Relaxed structures from a DFT study of Sb substituting for Si at the Σ3 (111)[1-10] symmetric tilt grain boundary in fluorite NiSi2

They can include metastable forms and reference structures, such as a clean host or a free molecule. Learned potentials proposed many of the starting structures, and made any amorphous part.

A periodic cell (Ni70SbSi139), relaxed in r2SCAN with the first 14 atoms held:
210
Lattice="9.5214 -3.2983 0 7.6171 6.5966 0 0 0 32.7343" pbc="T T T"
Si 1.904 0 1.201
Si 5.713 0 1.201
Si 9.521 0 1.201
Si 3.809 3.298 1.201
Si 7.617 3.298 1.201
Si 11.426 3.298 1.201
Si 15.234 3.298 1.201
Si 1.904 0 31.534
Si 5.713 0 31.534
Si 9.521 0 31.534
Si 3.809 3.298 31.534
Si 7.617 3.298 31.534
Si 11.426 3.298 31.534
Si 15.234 3.298 31.534
Ni 3.809 -1.097 2.072
Ni 7.617 -1.098 2.071
Ni 11.426 -1.098 2.073
Ni 5.713 2.201 2.071
Ni 9.522 2.2 2.071
Ni 13.33 2.2 2.073
Ni 7.617 5.499 2.072
Si 9.521 -2.197 2.645
Si 3.809 1.102 2.645
Si 7.618 1.102 2.644
Si 11.426 1.101 2.646
Si 5.713 4.4 2.646
Si 9.522 4.4 2.645
Si 13.33 4.4 2.646
Si 3.805 -1.104 4.299
Si 7.613 -1.105 4.297
Si 11.422 -1.105 4.299
Si 5.71 2.195 4.297
Si 9.519 2.193 4.297
Si 13.327 2.194 4.299
Si 7.615 5.493 4.299
Ni 9.517 -2.203 5.094
Ni 3.807 1.096 5.094
Ni 7.614 1.095 5.089
Ni 11.423 1.093 5.094
Ni 5.711 4.394 5.094
Ni 9.519 4.391 5.094
Ni 13.326 4.394 5.094
Si 1.901 -0.005 5.808
Si 5.711 -0.004 5.812
Si 9.517 -0.004 5.812
Si 3.806 3.294 5.813
Si 7.614 3.291 5.812
Si 11.423 3.292 5.813
Si 15.229 3.294 5.813
Si 9.513 -2.207 7.396
Si 3.805 1.092 7.395
Si 7.611 1.09 7.392
Si 11.421 1.087 7.396
Si 5.709 4.39 7.396
Si 9.516 4.385 7.395
Si 13.322 4.389 7.396
Ni 1.9 -0.01 8.148
Ni 5.711 -0.008 8.157
Ni 9.513 -0.008 8.157
Ni 3.809 3.291 8.158
Ni 7.613 3.285 8.157
Ni 11.421 3.283 8.158
Ni 15.225 3.291 8.159
Si 3.806 -1.11 8.909
Si 7.613 -1.108 8.929
Si 11.422 -1.107 8.909
Si 5.711 2.189 8.929
Si 9.517 2.188 8.929
Si 13.326 2.189 8.931
Si 7.612 5.487 8.909
Si 1.899 -0.013 10.488
Si 5.714 -0.01 10.503
Si 9.51 -0.009 10.503
Si 3.807 3.289 10.503
Si 7.611 3.278 10.503
Si 11.422 3.279 10.503
Si 15.223 3.286 10.503
Ni 3.807 -1.114 11.198
Ni 7.61 -1.112 11.237
Ni 11.418 -1.109 11.199
Ni 5.708 2.186 11.237
Ni 9.515 2.184 11.237
Ni 13.324 2.185 11.242
Ni 7.608 5.481 11.199
Si 9.521 -2.215 12.014
Si 3.798 1.083 12.014
Si 7.612 1.086 12.045
Si 11.42 1.086 12.037
Si 5.707 4.384 12.036
Si 9.516 4.391 12.014
Si 13.325 4.385 12.036
Si 3.834 -1.139 13.6
Si 11.419 -1.081 13.6
Si 7.577 5.459 13.6
Si 7.594 -1.11 13.688
Si 5.723 2.189 13.688
Si 9.514 2.16 13.688
Si 13.323 2.179 13.701
Ni 9.485 -2.2 14.235
Ni 3.832 1.097 14.235
Ni 9.514 4.344 14.236
Ni 7.61 1.08 14.279
Ni 11.422 1.076 14.275
Ni 5.708 4.384 14.275
Ni 13.318 4.378 14.275
Si 5.708 -0.014 15.158
Si 9.511 -0.017 15.158
Si 3.81 3.281 15.157
Si 7.612 3.278 15.158
Si 11.416 3.274 15.157
Si 15.224 3.288 15.157
Sb 1.897 -0.017 15.391
Si 5.701 -0.011 17.579
Si 9.516 -0.026 17.579
Si 3.805 3.271 17.579
Si 7.621 3.285 17.579
Si 11.413 3.286 17.578
Si 15.239 3.286 17.578
Si 1.9 -0.017 17.907
Ni 9.505 -2.209 18.521
Ni 3.818 1.087 18.522
Ni 7.613 1.081 18.462
Ni 11.421 1.086 18.461
Ni 5.705 4.377 18.461
Ni 9.517 4.364 18.521
Ni 13.33 4.377 18.461
Si 13.326 2.18 19.036
Si 3.836 -1.137 19.096
Si 7.6 -1.109 19.058
Si 11.422 -1.081 19.097
Si 5.722 2.187 19.059
Si 9.516 2.164 19.058
Si 7.582 5.461 19.096
Si 9.51 -2.204 20.741
Si 3.818 1.093 20.742
Si 7.615 1.088 20.697
Si 11.425 1.092 20.698
Si 5.707 4.384 20.699
Si 9.519 4.374 20.741
Si 13.332 4.383 20.698
Ni 3.811 -1.114 21.518
Ni 7.606 -1.107 21.514
Ni 11.425 -1.106 21.518
Ni 5.72 2.193 21.515
Ni 9.521 2.176 21.514
Ni 13.328 2.187 21.496
Ni 7.611 5.483 21.518
Si 1.903 -0.011 22.235
Si 5.712 -0.007 22.238
Si 9.516 -0.013 22.238
Si 3.811 3.292 22.233
Si 7.62 3.284 22.238
Si 11.427 3.282 22.232
Si 15.227 3.287 22.232
Si 3.809 -1.109 23.818
Si 7.612 -1.106 23.816
Si 11.424 -1.106 23.819
Si 5.715 2.192 23.817
Si 9.52 2.186 23.816
Si 13.328 2.19 23.806
Si 7.613 5.487 23.818
Ni 1.901 -0.009 24.577
Ni 5.709 -0.006 24.582
Ni 9.516 -0.011 24.582
Ni 3.808 3.292 24.576
Ni 7.618 3.289 24.583
Ni 11.424 3.286 24.576
Ni 15.228 3.29 24.576
Si 9.516 -2.209 25.341
Si 3.804 1.093 25.341
Si 7.613 1.091 25.345
Si 11.421 1.09 25.341
Si 5.71 4.39 25.341
Si 9.52 4.389 25.341
Si 13.325 4.39 25.341
Si 1.9 -0.007 26.923
Si 5.708 -0.006 26.926
Si 9.516 -0.007 26.926
Si 3.804 3.293 26.923
Si 7.613 3.291 26.926
Si 11.422 3.291 26.923
Si 15.228 3.291 26.922
Ni 9.516 -2.207 27.643
Ni 3.803 1.095 27.643
Ni 7.612 1.093 27.646
Ni 11.421 1.093 27.643
Ni 5.709 4.392 27.643
Ni 9.519 4.391 27.643
Ni 13.325 4.392 27.642
Si 3.805 -1.104 28.438
Si 7.612 -1.106 28.438
Si 11.42 -1.106 28.438
Si 5.708 2.193 28.438
Si 9.518 2.193 28.438
Si 13.325 2.193 28.437
Si 7.614 5.49 28.438
Si 9.521 -2.198 30.091
Si 3.808 1.101 30.09
Si 7.617 1.101 30.092
Si 11.425 1.101 30.091
Si 5.712 4.399 30.09
Si 9.521 4.399 30.091
Si 13.33 4.399 30.09
Ni 3.808 -1.098 30.664
Ni 7.617 -1.098 30.664
Ni 11.425 -1.098 30.663
Ni 5.712 2.2 30.664
Ni 9.521 2.2 30.664
Ni 13.33 2.2 30.663
Ni 7.617 5.498 30.664

A periodic cell (Ni70SbSi139), relaxed in r2SCAN with the first 14 atoms held:
210
Lattice="9.5214 -3.2983 0 7.6171 6.5966 0 0 0 32.7343" pbc="T T T"
Si 1.904 0 1.201
Si 5.713 0 1.201
Si 9.521 0 1.201
Si 3.809 3.298 1.201
Si 7.617 3.298 1.201
Si 11.426 3.298 1.201
Si 15.234 3.298 1.201
Si 1.904 0 31.534
Si 5.713 0 31.534
Si 9.521 0 31.534
Si 3.809 3.298 31.534
Si 7.617 3.298 31.534
Si 11.426 3.298 31.534
Si 15.234 3.298 31.534
Ni 3.809 -1.097 2.074
Ni 7.617 -1.098 2.074
Ni 11.426 -1.098 2.074
Ni 5.713 2.201 2.074
Ni 9.521 2.2 2.074
Ni 13.33 2.201 2.074
Ni 7.617 5.499 2.074
Si 9.522 -2.197 2.649
Si 3.809 1.102 2.649
Si 7.617 1.102 2.648
Si 11.426 1.102 2.65
Si 5.713 4.4 2.648
Si 9.522 4.4 2.648
Si 13.33 4.4 2.649
Si 3.806 -1.104 4.302
Si 7.614 -1.105 4.302
Si 11.423 -1.104 4.302
Si 5.709 2.195 4.302
Si 9.518 2.194 4.301
Si 13.326 2.194 4.302
Si 7.614 5.493 4.302
Ni 9.519 -2.203 5.1
Ni 3.806 1.095 5.1
Ni 7.614 1.095 5.099
Ni 11.423 1.095 5.1
Ni 5.71 4.394 5.099
Ni 9.52 4.393 5.099
Ni 13.327 4.393 5.099
Si 1.901 -0.005 5.819
Si 5.709 -0.005 5.819
Si 9.517 -0.005 5.818
Si 3.806 3.294 5.819
Si 7.614 3.294 5.817
Si 11.423 3.293 5.819
Si 15.231 3.294 5.819
Si 9.516 -2.208 7.402
Si 3.803 1.091 7.402
Si 7.61 1.09 7.402
Si 11.42 1.09 7.402
Si 5.708 4.39 7.402
Si 9.516 4.388 7.402
Si 13.324 4.388 7.402
Ni 1.9 -0.011 8.165
Ni 5.707 -0.01 8.166
Ni 9.515 -0.009 8.165
Ni 3.805 3.29 8.165
Ni 7.612 3.289 8.164
Ni 11.421 3.288 8.166
Ni 15.23 3.29 8.166
Si 3.804 -1.108 8.932
Si 7.615 -1.108 8.932
Si 11.422 -1.109 8.92
Si 5.709 2.19 8.93
Si 9.517 2.189 8.93
Si 13.326 2.188 8.932
Si 7.614 5.487 8.93
Si 1.899 -0.018 10.515
Si 5.709 -0.017 10.508
Si 9.511 -0.011 10.514
Si 3.806 3.288 10.515
Si 7.611 3.285 10.509
Si 11.422 3.289 10.508
Si 15.224 3.285 10.508
Ni 3.802 -1.124 11.239
Ni 7.601 -1.107 11.239
Ni 11.419 -1.113 11.201
Ni 5.713 2.187 11.232
Ni 9.51 2.19 11.231
Ni 13.333 2.191 11.239
Ni 7.609 5.477 11.232
Si 9.454 -2.246 12.033
Si 3.863 1.051 12.033
Si 7.613 1.091 12.045
Si 11.42 1.156 12.034
Si 5.709 4.381 12.045
Si 9.511 4.383 12.045
Si 13.324 4.385 12.059
Si 3.806 -1.145 13.692
Si 7.584 -1.109 13.693
Si 5.723 2.185 13.687
Si 9.501 2.193 13.686
Si 13.343 2.199 13.693
Si 7.605 5.461 13.687
Sb 11.418 -1.118 13.761
Ni 9.402 -2.275 14.329
Ni 3.907 1.013 14.328
Ni 7.603 1.094 14.277
Ni 11.424 1.208 14.329
Ni 5.719 4.38 14.277
Ni 9.507 4.367 14.277
Ni 13.323 4.38 14.297
Si 5.752 -0.04 15.205
Si 7.61 3.282 15.181
Si 11.417 3.334 15.205
Si 15.183 3.254 15.205
Si 1.897 -0.155 15.258
Si 9.396 0.056 15.258
Si 3.921 3.351 15.258
Si 1.899 -0.015 17.631
Si 5.712 -0.017 17.603
Si 9.518 -0.015 17.632
Si 3.804 3.282 17.632
Si 7.612 3.283 17.592
Si 11.421 3.286 17.603
Si 15.226 3.28 17.603
Ni 9.516 -2.215 18.479
Ni 3.804 1.081 18.479
Ni 7.612 1.085 18.48
Ni 11.422 1.083 18.48
Ni 5.71 4.38 18.48
Ni 9.515 4.379 18.48
Ni 13.325 4.381 18.481
Si 3.805 -1.119 19.059
Si 7.61 -1.117 19.059
Si 11.421 -1.117 19.067
Si 5.71 2.181 19.058
Si 9.516 2.184 19.058
Si 13.326 2.184 19.059
Si 7.611 5.478 19.058
Si 9.518 -2.21 20.708
Si 3.808 1.088 20.708
Si 7.615 1.09 20.708
Si 11.424 1.09 20.708
Si 5.711 4.387 20.708
Si 9.519 4.387 20.708
Si 13.328 4.387 20.709
Ni 3.806 -1.11 21.504
Ni 7.615 -1.109 21.504
Ni 11.423 -1.11 21.505
Ni 5.71 2.188 21.505
Ni 9.52 2.188 21.505
Ni 13.328 2.188 21.504
Ni 7.615 5.487 21.505
Si 1.903 -0.01 22.227
Si 5.711 -0.01 22.226
Si 9.52 -0.01 22.227
Si 3.807 3.288 22.227
Si 7.616 3.288 22.227
Si 11.424 3.288 22.227
Si 15.233 3.288 22.226
Si 3.806 -1.107 23.808
Si 7.615 -1.107 23.808
Si 11.423 -1.107 23.809
Si 5.71 2.191 23.808
Si 9.519 2.191 23.808
Si 13.328 2.191 23.808
Si 7.615 5.489 23.808
Ni 1.901 -0.008 24.572
Ni 5.709 -0.008 24.572
Ni 9.518 -0.008 24.573
Ni 3.805 3.291 24.572
Ni 7.614 3.291 24.572
Ni 11.423 3.291 24.572
Ni 15.231 3.291 24.572
Si 9.517 -2.206 25.336
Si 3.804 1.092 25.336
Si 7.612 1.092 25.336
Si 11.421 1.092 25.336
Si 5.708 4.39 25.336
Si 9.517 4.39 25.336
Si 13.326 4.39 25.336
Si 1.899 -0.006 26.919
Si 5.707 -0.006 26.919
Si 9.516 -0.006 26.919
Si 3.803 3.292 26.919
Si 7.612 3.292 26.919
Si 11.421 3.292 26.919
Si 15.229 3.293 26.919
Ni 9.517 -2.204 27.639
Ni 3.804 1.094 27.639
Ni 7.612 1.094 27.639
Ni 11.421 1.094 27.639
Ni 5.708 4.392 27.639
Ni 9.517 4.392 27.639
Ni 13.325 4.392 27.639
Si 3.804 -1.105 28.435
Si 7.612 -1.105 28.435
Si 11.421 -1.105 28.435
Si 5.708 2.193 28.435
Si 9.517 2.193 28.435
Si 13.325 2.193 28.435
Si 7.612 5.492 28.435
Si 9.521 -2.197 30.088
Si 3.808 1.101 30.088
Si 7.617 1.101 30.088
Si 11.425 1.101 30.088
Si 5.712 4.399 30.088
Si 9.521 4.399 30.088
Si 13.329 4.399 30.088
Ni 3.808 -1.098 30.663
Ni 7.617 -1.098 30.662
Ni 11.425 -1.098 30.662
Ni 5.712 2.2 30.662
Ni 9.521 2.2 30.662
Ni 13.329 2.2 30.662
Ni 7.617 5.498 30.662

A slab (Ni70SbSi139), relaxed in r2SCAN with the first 14 atoms held:
210
Lattice="9.5214 -3.2983 0 7.6171 6.5966 0 0 0 43.03" pbc="T T F"
Si 1.901 0.006 20.323
Si 5.709 0.006 20.323
Si 9.518 0.006 20.323
Si 13.326 0.006 20.323
Si 7.613 3.304 20.323
Si 11.422 3.304 20.323
Si 15.231 3.304 20.323
Si 1.901 0.006 22.709
Si 5.709 0.006 22.709
Si 9.518 0.006 22.709
Si 13.326 0.006 22.709
Si 7.613 3.304 22.709
Si 11.422 3.304 22.709
Si 15.231 3.304 22.709
Si 1.92 0.016 6.489
Si 5.729 0.016 6.489
Si 9.537 0.016 6.489
Si 13.346 0.016 6.489
Si 7.633 3.315 6.489
Si 11.442 3.315 6.489
Si 15.25 3.315 6.489
Ni 9.536 -2.181 7.196
Ni 3.823 1.117 7.196
Ni 7.632 1.117 7.196
Ni 11.44 1.117 7.196
Ni 5.727 4.415 7.196
Ni 9.536 4.415 7.196
Ni 13.345 4.415 7.196
Si 3.823 -1.081 7.888
Si 7.632 -1.081 7.888
Si 11.44 -1.081 7.888
Si 5.728 2.217 7.888
Si 9.536 2.217 7.888
Si 13.345 2.217 7.888
Si 7.632 5.515 7.888
Si 9.534 -2.185 9.477
Si 3.821 1.113 9.477
Si 7.629 1.113 9.477
Si 11.438 1.113 9.477
Si 5.725 4.411 9.477
Si 9.534 4.411 9.477
Si 13.342 4.411 9.477
Ni 3.821 -1.086 10.259
Ni 7.629 -1.086 10.259
Ni 11.438 -1.086 10.259
Ni 5.725 2.212 10.259
Ni 9.533 2.212 10.259
Ni 13.342 2.212 10.259
Ni 7.629 5.51 10.259
Si 1.915 0.013 11.03
Si 5.724 0.013 11.03
Si 9.532 0.013 11.03
Si 13.341 0.013 11.03
Si 7.628 3.311 11.03
Si 11.436 3.311 11.03
Si 15.245 3.311 11.03
Si 3.814 -1.089 12.582
Si 7.622 -1.089 12.582
Si 11.431 -1.089 12.582
Si 5.718 2.209 12.582
Si 9.527 2.209 12.582
Si 13.335 2.209 12.582
Si 7.622 5.508 12.582
Ni 1.909 0.011 13.361
Ni 5.718 0.011 13.361
Ni 9.527 0.011 13.361
Ni 13.335 0.011 13.361
Ni 7.622 3.31 13.361
Ni 11.431 3.31 13.361
Ni 15.239 3.31 13.361
Si 9.526 -2.187 14.131
Si 3.813 1.111 14.131
Si 7.621 1.111 14.131
Si 11.43 1.111 14.131
Si 5.717 4.409 14.131
Si 9.526 4.409 14.131
Si 13.334 4.409 14.131
Si 1.903 0.008 15.706
Si 5.711 0.008 15.706
Si 9.52 0.008 15.706
Si 13.329 0.008 15.706
Si 7.616 3.306 15.706
Si 11.424 3.306 15.706
Si 15.233 3.306 15.706
Ni 9.519 -2.191 16.434
Ni 3.806 1.107 16.434
Ni 7.615 1.107 16.435
Ni 11.424 1.107 16.434
Ni 5.711 4.406 16.434
Ni 9.519 4.406 16.434
Ni 13.328 4.406 16.434
Si 3.807 -1.091 17.224
Si 7.615 -1.091 17.224
Si 11.424 -1.091 17.224
Si 5.711 2.208 17.224
Si 9.52 2.208 17.224
Si 13.328 2.208 17.224
Si 7.615 5.506 17.224
Si 9.518 -2.195 18.884
Si 3.805 1.103 18.884
Si 7.614 1.103 18.884
Si 11.422 1.103 18.884
Si 5.71 4.401 18.884
Si 9.518 4.401 18.884
Si 13.327 4.401 18.884
Ni 3.806 -1.096 19.45
Ni 7.614 -1.095 19.45
Ni 11.423 -1.095 19.45
Ni 5.71 2.203 19.45
Ni 9.518 2.203 19.45
Ni 13.327 2.203 19.45
Ni 7.614 5.501 19.45
Ni 3.806 -1.096 23.585
Ni 7.614 -1.095 23.586
Ni 11.423 -1.095 23.584
Ni 5.71 2.203 23.586
Ni 9.519 2.202 23.586
Ni 13.328 2.203 23.586
Ni 7.615 5.501 23.584
Si 9.518 -2.195 24.15
Si 3.806 1.103 24.151
Si 7.614 1.103 24.151
Si 11.423 1.103 24.152
Si 5.71 4.401 24.152
Si 9.519 4.401 24.151
Si 13.327 4.401 24.152
Si 3.805 -1.091 25.811
Si 7.613 -1.09 25.812
Si 11.422 -1.09 25.811
Si 5.709 2.208 25.812
Si 9.517 2.208 25.812
Si 13.326 2.208 25.812
Si 7.613 5.506 25.811
Ni 9.517 -2.19 26.602
Ni 3.804 1.108 26.602
Ni 7.613 1.108 26.606
Ni 11.422 1.108 26.605
Ni 5.708 4.407 26.605
Ni 9.517 4.406 26.602
Ni 13.325 4.406 26.605
Si 1.901 0.009 27.33
Si 5.708 0.008 27.332
Si 9.518 0.008 27.331
Si 13.326 0.007 27.332
Si 7.614 3.308 27.332
Si 11.421 3.307 27.332
Si 15.231 3.308 27.332
Si 9.522 -2.187 28.905
Si 3.809 1.111 28.905
Si 7.618 1.111 28.91
Si 11.426 1.111 28.908
Si 5.713 4.409 28.909
Si 9.521 4.409 28.905
Si 13.331 4.409 28.908
Ni 1.906 0.011 29.676
Ni 5.713 0.011 29.678
Ni 9.524 0.011 29.677
Ni 13.33 0.009 29.678
Ni 7.618 3.311 29.678
Ni 11.425 3.311 29.678
Ni 15.238 3.31 29.679
Si 3.809 -1.089 30.457
Si 7.619 -1.089 30.456
Si 11.427 -1.09 30.457
Si 5.713 2.209 30.455
Si 9.522 2.21 30.455
Si 13.331 2.209 30.453
Si 7.619 5.508 30.457
Si 1.91 0.012 32.008
Si 5.713 0.013 32.012
Si 9.529 0.008 32.011
Si 13.335 0.01 32.012
Si 7.626 3.315 32.011
Si 11.429 3.313 32.012
Si 15.242 3.313 32.012
Ni 3.812 -1.085 32.781
Ni 7.623 -1.085 32.774
Ni 11.433 -1.09 32.781
Ni 5.721 2.212 32.773
Ni 9.527 2.211 32.774
Ni 13.336 2.212 32.77
Ni 7.626 5.512 32.781
Si 9.529 -2.187 33.571
Si 3.814 1.112 33.57
Si 7.623 1.113 33.558
Si 11.433 1.11 33.563
Si 5.72 4.413 33.562
Si 9.528 4.412 33.571
Si 13.334 4.41 33.563
Si 7.618 -1.083 35.142
Si 5.723 2.221 35.142
Si 9.532 2.21 35.142
Si 13.337 2.216 35.138
Si 3.806 -1.078 35.167
Si 11.433 -1.094 35.167
Si 7.634 5.52 35.167
Ni 9.498 -2.166 35.842
Ni 3.845 1.133 35.84
Ni 7.623 1.116 35.833
Ni 11.438 1.114 35.842
Ni 5.718 4.419 35.84
Ni 9.529 4.38 35.841
Ni 13.333 4.41 35.842
Si 5.726 0.013 36.544
Si 9.527 0.021 36.546
Si 13.346 0.022 36.546
Si 7.62 3.309 36.545
Si 11.435 3.301 36.549
Si 15.231 3.318 36.547
Sb 1.911 0.015 37.15

A slab (Ni70SbSi139), relaxed in r2SCAN with the first 14 atoms held:
210
Lattice="9.5214 -3.2983 0 7.6171 6.5966 0 0 0 43.03" pbc="T T F"
Si 1.901 0.006 20.323
Si 5.709 0.006 20.323
Si 9.518 0.006 20.323
Si 13.326 0.006 20.323
Si 7.613 3.304 20.323
Si 11.422 3.304 20.323
Si 15.231 3.304 20.323
Si 1.901 0.006 22.709
Si 5.709 0.006 22.709
Si 9.518 0.006 22.709
Si 13.326 0.006 22.709
Si 7.613 3.304 22.709
Si 11.422 3.304 22.709
Si 15.231 3.304 22.709
Sb 3.817 1.115 4.745
Si 1.961 0.037 6.41
Si 5.681 0.045 6.409
Si 9.53 0.006 6.444
Si 3.813 3.262 6.411
Si 7.619 3.32 6.444
Si 11.444 3.318 6.441
Si 15.245 3.314 6.445
Ni 9.549 -2.198 7.168
Ni 7.62 1.113 7.161
Ni 11.441 1.112 7.162
Ni 5.7 4.407 7.167
Ni 9.532 4.422 7.161
Ni 13.345 4.437 7.167
Ni 3.819 1.116 7.381
Si 9.531 2.216 7.849
Si 3.818 -1.101 7.909
Si 7.65 -1.09 7.867
Si 11.419 -1.072 7.91
Si 5.74 2.226 7.91
Si 13.334 2.241 7.866
Si 7.608 5.498 7.867
Si 7.622 1.112 9.446
Si 11.438 1.11 9.447
Si 9.533 4.415 9.446
Si 9.535 -2.187 9.453
Si 5.719 4.409 9.453
Si 13.339 4.415 9.452
Si 3.818 1.112 9.583
Ni 9.531 2.212 10.231
Ni 3.817 -1.102 10.281
Ni 7.633 -1.087 10.251
Ni 11.423 -1.076 10.283
Ni 5.737 2.218 10.282
Ni 13.339 2.218 10.251
Ni 7.622 5.506 10.251
Si 1.903 0.009 11.028
Si 5.73 0.007 11.028
Si 9.521 0.02 11.026
Si 13.34 0.024 11.028
Si 7.637 3.316 11.025
Si 11.433 3.3 11.025
Si 15.243 3.312 11.015
Si 3.811 -1.097 12.591
Si 7.626 -1.089 12.574
Si 11.423 -1.082 12.591
Si 5.725 2.212 12.591
Si 9.525 2.21 12.563
Si 13.332 2.214 12.574
Si 7.618 5.504 12.574
Ni 1.905 0.012 13.358
Ni 5.718 0.009 13.359
Ni 9.52 0.02 13.363
Ni 13.336 0.015 13.359
Ni 7.631 3.311 13.363
Ni 11.425 3.301 13.363
Ni 15.238 3.31 13.352
Si 9.521 -2.183 14.126
Si 3.812 1.112 14.125
Si 7.618 1.114 14.134
Si 11.428 1.108 14.133
Si 5.721 4.411 14.125
Si 9.528 4.411 14.133
Si 13.332 4.405 14.125
Si 1.902 0.008 15.703
Si 5.713 0.009 15.704
Si 9.519 0.012 15.706
Si 13.328 0.01 15.704
Si 7.619 3.307 15.706
Si 11.422 3.305 15.706
Si 15.233 3.307 15.7
Ni 9.518 -2.189 16.428
Ni 3.806 1.108 16.428
Ni 7.614 1.109 16.438
Ni 11.424 1.107 16.437
Ni 5.713 4.407 16.428
Ni 9.521 4.408 16.437
Ni 13.327 4.405 16.428
Si 3.809 -1.089 17.222
Si 7.614 -1.091 17.223
Si 11.423 -1.091 17.222
Si 5.709 2.209 17.222
Si 9.52 2.209 17.224
Si 13.33 2.208 17.222
Si 7.615 5.508 17.222
Si 9.518 -2.196 18.881
Si 3.806 1.103 18.881
Si 7.614 1.103 18.886
Si 11.423 1.102 18.885
Si 5.71 4.401 18.881
Si 9.519 4.401 18.885
Si 13.328 4.401 18.881
Ni 3.807 -1.095 19.448
Ni 7.615 -1.096 19.448
Ni 11.423 -1.096 19.448
Ni 5.709 2.203 19.448
Ni 13.328 2.203 19.448
Ni 7.614 5.501 19.448
Ni 9.519 2.203 19.45
Ni 3.807 -1.094 23.588
Ni 7.614 -1.096 23.587
Ni 11.423 -1.095 23.588
Ni 5.709 2.205 23.588
Ni 9.52 2.204 23.588
Ni 13.328 2.203 23.589
Ni 7.615 5.501 23.588
Si 7.614 1.104 24.148
Si 9.519 -2.195 24.152
Si 3.806 1.104 24.153
Si 11.423 1.103 24.153
Si 5.711 4.403 24.153
Si 9.52 4.402 24.153
Si 13.327 4.402 24.153
Si 3.805 -1.086 25.815
Si 7.614 -1.089 25.814
Si 11.422 -1.087 25.815
Si 5.708 2.212 25.815
Si 9.52 2.212 25.815
Si 13.327 2.212 25.816
Si 7.614 5.509 25.815
Ni 9.518 -2.189 26.607
Ni 3.804 1.112 26.608
Ni 7.614 1.111 26.598
Ni 11.423 1.11 26.608
Ni 5.709 4.411 26.608
Ni 9.519 4.41 26.608
Ni 13.325 4.409 26.608
Si 1.902 0.012 27.334
Si 5.711 0.013 27.328
Si 9.517 0.011 27.327
Si 13.328 0.012 27.333
Si 7.615 3.309 27.328
Si 11.423 3.309 27.333
Si 15.231 3.311 27.334
Si 9.519 -2.187 28.91
Si 3.806 1.116 28.911
Si 7.616 1.114 28.903
Si 11.425 1.111 28.913
Si 5.714 4.414 28.912
Si 9.523 4.412 28.911
Si 13.326 4.413 28.912
Ni 1.904 0.014 29.682
Ni 5.713 0.019 29.669
Ni 9.516 0.012 29.668
Ni 13.332 0.017 29.681
Ni 7.62 3.309 29.67
Ni 11.425 3.308 29.68
Ni 15.23 3.315 29.681
Si 3.813 -1.087 30.452
Si 7.613 -1.084 30.457
Si 11.424 -1.082 30.452
Si 5.716 2.214 30.458
Si 9.521 2.208 30.456
Si 13.33 2.213 30.47
Si 7.614 5.507 30.454
Si 1.905 0.012 32.022
Si 5.707 0.016 32.008
Si 9.521 0.004 32.007
Si 13.334 0.014 32.023
Si 7.624 3.313 32.008
Si 11.426 3.306 32.022
Si 15.232 3.312 32.022
Ni 3.817 -1.09 32.757
Ni 7.61 -1.083 32.772
Ni 11.424 -1.08 32.757
Ni 5.721 2.216 32.772
Ni 9.523 2.201 32.77
Ni 13.331 2.211 32.793
Ni 7.612 5.503 32.759
Si 9.533 -2.197 33.563
Si 3.795 1.104 33.562
Si 7.617 1.111 33.574
Si 11.424 1.094 33.587
Si 5.729 4.416 33.59
Si 9.524 4.423 33.561
Si 13.316 4.418 33.589
Si 7.613 -1.079 35.143
Si 5.723 2.215 35.142
Si 9.521 2.202 35.141
Si 3.789 -1.078 35.193
Si 11.431 -1.11 35.193
Si 13.332 2.213 35.163
Si 7.639 5.524 35.195
Ni 9.485 -2.161 35.79
Ni 3.851 1.132 35.789
Ni 9.522 4.365 35.787
Ni 7.618 1.112 35.853
Ni 11.421 1.142 35.85
Ni 5.69 4.389 35.852
Ni 13.363 4.4 35.852
Si 7.633 3.335 36.549
Si 5.686 0.011 36.551
Si 9.536 -0.013 36.55
Si 3.791 3.284 36.558
Si 11.415 3.338 36.556
Si 15.268 3.306 36.559
